Relaxed surfaces of NiPtGe (P4/nmm)

Miller indices refer to the conventional cell with roughly a = 3.7 Å, c = 6.1 Å. A slab's termination, or an adsorbate's site, needn't be the most stable one. Unless it was free, the lattice is the bulk crystal's, which may come from another functional.

A (001) slab (4 Ge, 4 Ni and 4 Pt atoms), relaxed in r2SCAN:
12
Lattice="3.6403 0 0 0 3.6403 0 0 0 24.7574" pbc="T T F"
Pt 0.91 0.91 7.351
Ge 2.73 2.73 7.616
Ni 2.73 0.91 9.305
Ni 0.91 2.73 9.305
Ge 0.91 0.91 10.82
Pt 2.73 2.73 11.492
Pt 0.91 0.91 13.265
Ge 2.73 2.73 13.937
Ni 2.73 0.91 15.453
Ni 0.91 2.73 15.453
Ge 0.91 0.91 17.142
Pt 2.73 2.73 17.407

A (001) slab with H added as an adsorbate (16 Ge, 1 H, 16 Ni and 16 Pt atoms), relaxed in r2SCAN with the first 24 atoms held:
49
Lattice="7.2805 0 0 0 7.2805 0 0 0 24.7574" pbc="T T F"
Pt 0.91 0.91 6.101
Pt 4.55 0.91 6.101
Pt 0.91 4.55 6.101
Pt 4.55 4.55 6.101
Ge 2.73 2.73 6.366
Ge 6.37 2.73 6.366
Ge 2.73 6.37 6.366
Ge 6.37 6.37 6.366
Ni 2.73 0.91 8.055
Ni 6.37 0.91 8.055
Ni 0.91 2.73 8.055
Ni 4.55 2.73 8.055
Ni 2.73 4.55 8.055
Ni 6.37 4.55 8.055
Ni 0.91 6.37 8.055
Ni 4.55 6.37 8.055
Ge 0.91 0.91 9.57
Ge 4.55 0.91 9.57
Ge 0.91 4.55 9.57
Ge 4.55 4.55 9.57
Pt 2.73 2.73 10.242
Pt 6.37 2.73 10.242
Pt 2.73 6.37 10.242
Pt 6.37 6.37 10.242
Pt 0.911 0.911 12.006
Pt 4.549 0.911 12.006
Pt 0.911 4.549 12.006
Pt 4.549 4.549 12.006
Ge 2.73 2.73 12.692
Ge 6.37 2.73 12.695
Ge 2.73 6.37 12.695
Ge 6.37 6.37 12.696
Ni 2.73 0.934 14.208
Ni 6.37 0.914 14.199
Ni 0.934 2.73 14.208
Ni 4.527 2.73 14.208
Ni 2.73 4.527 14.208
Ni 6.37 4.546 14.199
Ni 0.914 6.37 14.199
Ni 4.546 6.37 14.199
Ge 0.931 0.931 15.907
Ge 4.529 0.931 15.907
Ge 0.931 4.529 15.907
Ge 4.529 4.529 15.907
Pt 6.37 2.73 16.115
Pt 2.73 6.37 16.115
Pt 6.37 6.37 16.126
Pt 2.73 2.73 16.372
H 2.73 2.73 17.963

A (001) slab with CO added as an adsorbate (1 C, 16 Ge, 16 Ni, 1 O and 16 Pt atoms), relaxed in r2SCAN with the first 24 atoms held:
50
Lattice="7.2805 0 0 0 7.2805 0 0 0 24.7574" pbc="T T F"
Pt 0.91 0.91 6.101
Pt 4.55 0.91 6.101
Pt 0.91 4.55 6.101
Pt 4.55 4.55 6.101
Ge 2.73 2.73 6.366
Ge 6.37 2.73 6.366
Ge 2.73 6.37 6.366
Ge 6.37 6.37 6.366
Ni 2.73 0.91 8.055
Ni 6.37 0.91 8.055
Ni 0.91 2.73 8.055
Ni 4.55 2.73 8.055
Ni 2.73 4.55 8.055
Ni 6.37 4.55 8.055
Ni 0.91 6.37 8.055
Ni 4.55 6.37 8.055
Ge 0.91 0.91 9.57
Ge 4.55 0.91 9.57
Ge 0.91 4.55 9.57
Ge 4.55 4.55 9.57
Pt 2.73 2.73 10.242
Pt 6.37 2.73 10.242
Pt 2.73 6.37 10.242
Pt 6.37 6.37 10.242
Pt 0.904 0.921 12.011
Pt 4.514 0.92 12.011
Pt 0.904 4.531 12.011
Pt 4.514 4.531 12.011
Ge 2.706 2.725 12.694
Ge 6.345 2.725 12.692
Ge 2.706 6.365 12.692
Ge 6.346 6.365 12.673
Ni 2.705 0.939 14.237
Ni 6.345 0.907 14.171
Ni 0.918 2.725 14.236
Ni 4.49 2.725 14.237
Ni 2.705 4.511 14.237
Ni 6.345 4.542 14.171
Ni 0.887 6.365 14.17
Ni 4.522 6.365 14.171
Ge 0.87 0.89 15.872
Ge 4.539 0.889 15.874
Ge 0.868 4.56 15.872
Ge 4.541 4.561 15.874
Pt 6.345 2.724 16.118
Pt 2.704 6.365 16.118
Pt 6.346 6.366 16.132
Pt 2.707 2.727 16.428
C 2.692 2.721 18.314
O 2.684 2.716 19.455
